Relaxed structures: LaIr2B2N

In LaIr2B2N, a fraction x of the La atoms was replaced by Lu. Every composition used one cell of 12 atoms with 2 of these sites, and the atoms and the lattice relaxed.

LaIr2B2N (Fmmm), relaxed in r2SCAN (our DFT code):
{"group": "Fmmm", "cell": {"a": 5.509, "b": 5.51, "c": 10.119}, "sites": [["B", "8i", 0, 0, 0.3537], ["Ir", "8f", 0.25, 0.25, 0.25], ["La", "4a", 0, 0, 0], ["N", "4b", 0, 0, 0.5]]}

LaIr2B2N (Fmmm), relaxed in PBEsol (our DFT code):
{"group": "Fmmm", "cell": {"a": 5.46, "b": 5.461, "c": 10.123}, "sites": [["B", "8i", 0, 0, 0.3543], ["Ir", "8f", 0.25, 0.25, 0.25], ["La", "4a", 0, 0, 0], ["N", "4b", 0, 0, 0.5]]}

LaIr2B2N (Fmmm), relaxed in r2SCAN-L (VASP):
{"group": "Fmmm", "cell": {"a": 5.544, "b": 5.545, "c": 10.109}, "sites": [["B", "8i", 0, 0, 0.354], ["Ir", "8f", 0.25, 0.25, 0.25], ["La", "4a", 0, 0, 0], ["N", "4b", 0, 0, 0.5]]}

LaIr2B2N (Fmmm), relaxed in HSE06 (our DFT code):
{"group": "Fmmm", "cell": {"a": 5.493, "b": 5.496, "c": 10.045}, "sites": [["B", "8i", 0, 0, 0.353], ["Ir", "8f", 0.25, 0.25, 0.25], ["La", "4a", 0, 0, 0], ["N", "4b", 0, 0, 0.5]]}

LaIr2B2N (Fmmm), relaxed in HISS (our DFT code):
{"group": "Fmmm", "cell": {"a": 5.485, "b": 5.488, "c": 9.998}, "sites": [["B", "8i", 0, 0, 0.3526], ["Ir", "8f", 0.25, 0.25, 0.25], ["La", "4a", 0, 0, 0], ["N", "4b", 0, 0, 0.5]]}

LaLuIr4B4N2 (Cmmm), unstable to distortion according to a learned potential, relaxed in PBEsol (our DFT code):
{"group": "Cmmm", "cell": {"a": 5.405, "b": 10.067, "c": 5.408}, "sites": [["B", "4i", 0, 0.3549, 0], ["B", "4j", 0, 0.1458, 0.5], ["Ir", "8m", 0.25, 0.25, 0.248], ["La", "2c", 0, 0.5, 0.5], ["Lu", "2a", 0, 0, 0], ["N", "2b", 0, 0.5, 0], ["N", "2d", 0, 0, 0.5]]}

LaLuIr4B4N2 (Cmmm), unstable to distortion according to a learned potential, relaxed in r2SCAN-L (VASP):
{"group": "Cmmm", "cell": {"a": 5.482, "b": 10.06, "c": 5.485}, "sites": [["B", "4i", 0, 0.3547, 0], ["B", "4j", 0, 0.146, 0.5], ["Ir", "8m", 0.25, 0.25, 0.2477], ["La", "2c", 0, 0.5, 0.5], ["Lu", "2a", 0, 0, 0], ["N", "2b", 0, 0.5, 0], ["N", "2d", 0, 0, 0.5]]}

LaLuIr4B4N2 (Cmmm), unstable to distortion according to a learned potential, relaxed in HSE06 (our DFT code):
{"group": "Cmmm", "cell": {"a": 5.435, "b": 10.005, "c": 5.439}, "sites": [["B", "4i", 0, 0.3537, 0], ["B", "4j", 0, 0.1468, 0.5], ["Ir", "8m", 0.25, 0.25, 0.248], ["La", "2c", 0, 0.5, 0.5], ["Lu", "2a", 0, 0, 0], ["N", "2b", 0, 0.5, 0], ["N", "2d", 0, 0, 0.5]]}

LaLuIr4B4N2 (Cmmm), unstable to distortion according to a learned potential, relaxed in HISS (our DFT code):
{"group": "Cmmm", "cell": {"a": 5.422, "b": 9.967, "c": 5.426}, "sites": [["B", "4i", 0, 0.3534, 0], ["B", "4j", 0, 0.1471, 0.5], ["Ir", "8m", 0.25, 0.25, 0.2479], ["La", "2c", 0, 0.5, 0.5], ["Lu", "2a", 0, 0, 0], ["N", "2b", 0, 0.5, 0], ["N", "2d", 0, 0, 0.5]]}

LuIr2B2N (I4/mmm), relaxed in r2SCAN (our DFT code):
{"group": "I4/mmm", "cell": {"a": 3.798, "c": 10.043}, "sites": [["B", "4e", 0, 0, 0.3553], ["Ir", "4d", 0, 0.5, 0.25], ["Lu", "2a", 0, 0, 0], ["N", "2b", 0, 0, 0.5]]}

LuIr2B2N (I4/mmm), relaxed in PBEsol (our DFT code):
{"group": "I4/mmm", "cell": {"a": 3.782, "c": 10.02}, "sites": [["B", "4e", 0, 0, 0.3551], ["Ir", "4d", 0, 0.5, 0.25], ["Lu", "2a", 0, 0, 0], ["N", "2b", 0, 0, 0.5]]}

LuIr2B2N (started in I4/mmm), relaxed in r2SCAN-L (VASP):
{"group": "Fmmm", "cell": {"a": 5.418, "b": 5.419, "c": 10.018}, "sites": [["B", "8i", 0, 0, 0.3551], ["Ir", "8f", 0.25, 0.25, 0.25], ["Lu", "4a", 0, 0, 0], ["N", "4b", 0, 0, 0.5]]}

LuIr2B2N (started in I4/mmm), relaxed in HSE06 (our DFT code):
{"group": "Fmmm", "cell": {"a": 5.369, "b": 5.37, "c": 9.988}, "sites": [["B", "8i", 0, 0, 0.3544], ["Ir", "8f", 0.25, 0.25, 0.25], ["Lu", "4a", 0, 0, 0], ["N", "4b", 0, 0, 0.5]]}

LuIr2B2N (started in I4/mmm), relaxed in HISS (our DFT code):
{"group": "Fmmm", "cell": {"a": 5.35, "b": 5.351, "c": 9.96}, "sites": [["B", "8i", 0, 0, 0.3544], ["Ir", "8f", 0.25, 0.25, 0.25], ["Lu", "4a", 0, 0, 0], ["N", "4b", 0, 0, 0.5]]}
